Relaxed structures from a DFT study of gaseous BOF2; name: difluorooxoboron

They can include metastable forms and fragments. An ion may have rearranged or come apart. Learned potentials proposed many of the starting structures.

The neutral form of BOF2 (1 B, 2 F and 1 O atoms, doublet), relaxed in ωB97X-D3(BJ):
4
pbc="F F F"
B 0.003 0.002 0.018
O -0.17 -0.141 -1.33
F 0.887 0.873 0.469
F -0.72 -0.734 0.843

The cation of BOF2 (1 B, 2 F and 1 O atoms, charge +1, triplet), relaxed in ωB97X-D3(BJ):
4
pbc="F F F"
B 0.016 0.16 0.118
O -0.12 -1.163 -0.857
F -1.127 0.493 0.55
F 1.232 0.51 0.189

The anion of BOF2 (1 B, 2 F and 1 O atoms, charge -1, singlet), relaxed in ωB97X-D3(BJ):
4
pbc="F F F"
B -0.015 -0.009 -0.101
O -0.195 -0.125 -1.357
F 0.883 0.859 0.545
F -0.673 -0.725 0.914
